Relaxed crystal structures

Cs2PuF6 (P-3m1), relaxed in r2SCAN:
{"group": "P-3m1", "cell": {"a": 6.616, "c": 4.917}, "sites": [["Cs", "2d", "1/3", "2/3", 0.2953], ["Pu", "1a", 0, 0, 0], ["F", "6i", 0.1603, 0.8397, 0.7693]]}

CsCrF4 (P-62m), relaxed in r2SCAN:
{"group": "P-62m", "cell": {"a": 9.607, "c": 3.875}, "sites": [["Cs", "3g", 0.5728, 0, 0.5], ["Cr", "3f", 0.2252, 0, 0], ["F", "3f", 0.8326, 0, 0], ["F", "3g", 0.2214, 0, 0.5], ["F", "6j", 0.4389, 0.1611, 0]]}

CsSb2F7 (Fmm2), relaxed in r2SCAN:
{"group": "Fmm2", "cell": {"a": 16.032, "b": 7.294, "c": 6.79}, "sites": [["Cs", "4a", 0, 0, 0.5], ["F", "4a", 0, 0, -0.0437], ["Sb", "8d", 0.143, 0, 0.9949], ["F", "16e", 0.1105, 0.1892, 0.1833], ["F", "8d", 0.2518, 0, 0.126]]}

CsAs2F7 (Fmm2), relaxed in r2SCAN:
{"group": "Fmm2", "cell": {"a": 14.323, "b": 7.463, "c": 6.952}, "sites": [["Cs", "4a", 0, 0, 0.5], ["F", "4a", 0, 0, 0.9408], ["As", "8d", 0.1513, 0, -0.0064], ["F", "16e", 0.1227, 0.1708, 0.1581], ["F", "8d", 0.2693, 0, 0.076]]}

CsAu2F7 (C2/c), relaxed in r2SCAN:
{"group": "C2/c", "cell": {"a": 12.185, "b": 8.199, "c": 8.106, "beta": 114.38}, "sites": [["Cs", "4e", 0, 0.9029, 0.25], ["F", "4e", 0, 0.5171, 0.25], ["Au", "8f", 0.154, 0.3945, 0.3074], ["F", "8f", 0.2358, 0.553, 0.4911], ["F", "8f", 0.0657, 0.2359, 0.125], ["F", "8f", 0.3031, 0.285, 0.3637]]}

CsAu2F7 (Ccce), relaxed in r2SCAN:
{"group": "Ccce", "origin": 1, "cell": {"a": 14.267, "b": 7.051, "c": 7.057}, "sites": [["Cs", "4b", 0, 0, 0.5], ["F", "4a", 0, 0, 0], ["Au", "8e", 0.1412, 0, 0], ["F", "16i", 0.1333, 0.1927, 0.1937], ["F", "8e", 0.273, 0, 0]]}

CsY2F7 (Cmmm), relaxed in r2SCAN:
{"group": "Cmmm", "cell": {"a": 6.058, "b": 6.359, "c": 8.521}, "sites": [["Cs", "2b", 0.5, 0, 0], ["F", "2a", 0, 0, 0], ["Y", "4k", 0, 0, 0.2872], ["F", "8m", 0.25, 0.25, 0.2333], ["F", "4h", 0.2041, 0, 0.5]]}

CsAs2F7 (P2/c), relaxed in r2SCAN:
{"group": "P2/c", "cell": {"a": 7.27, "b": 7.236, "c": 7.633, "beta": 112.62}, "sites": [["Cs", "2e", 0, 0.2255, 0.25], ["As", "4g", 0.3147, 0.2629, 0.9048], ["F", "2e", 0, 0.8098, 0.25], ["F", "4g", 0.2071, 0.4188, 0.0132], ["F", "4g", 0.2986, 0.0704, 0.0381], ["F", "4g", 0.4438, 0.3121, 0.4199]]}

CsSc2F7 (I4/mcm), relaxed in r2SCAN:
{"group": "I4/mcm", "cell": {"a": 5.642, "c": 21.579}, "sites": [["Cs", "4b", 0, 0.5, 0.25], ["Sc", "8f", 0, 0, 0.094], ["F", "4c", 0, 0, 0], ["F", "8f", 0, 0, 0.1847], ["F", "16l", 0.2035, 0.7035, 0.0952]]}

CsBi2F7 (Cmmm), relaxed in r2SCAN:
{"group": "Cmmm", "cell": {"a": 6.285, "b": 6.604, "c": 8.764}, "sites": [["Cs", "2b", 0.5, 0, 0], ["F", "2a", 0, 0, 0], ["Bi", "4k", 0, 0, 0.285], ["F", "8m", 0.25, 0.25, 0.2309], ["F", "4h", 0.2028, 0, 0.5]]}
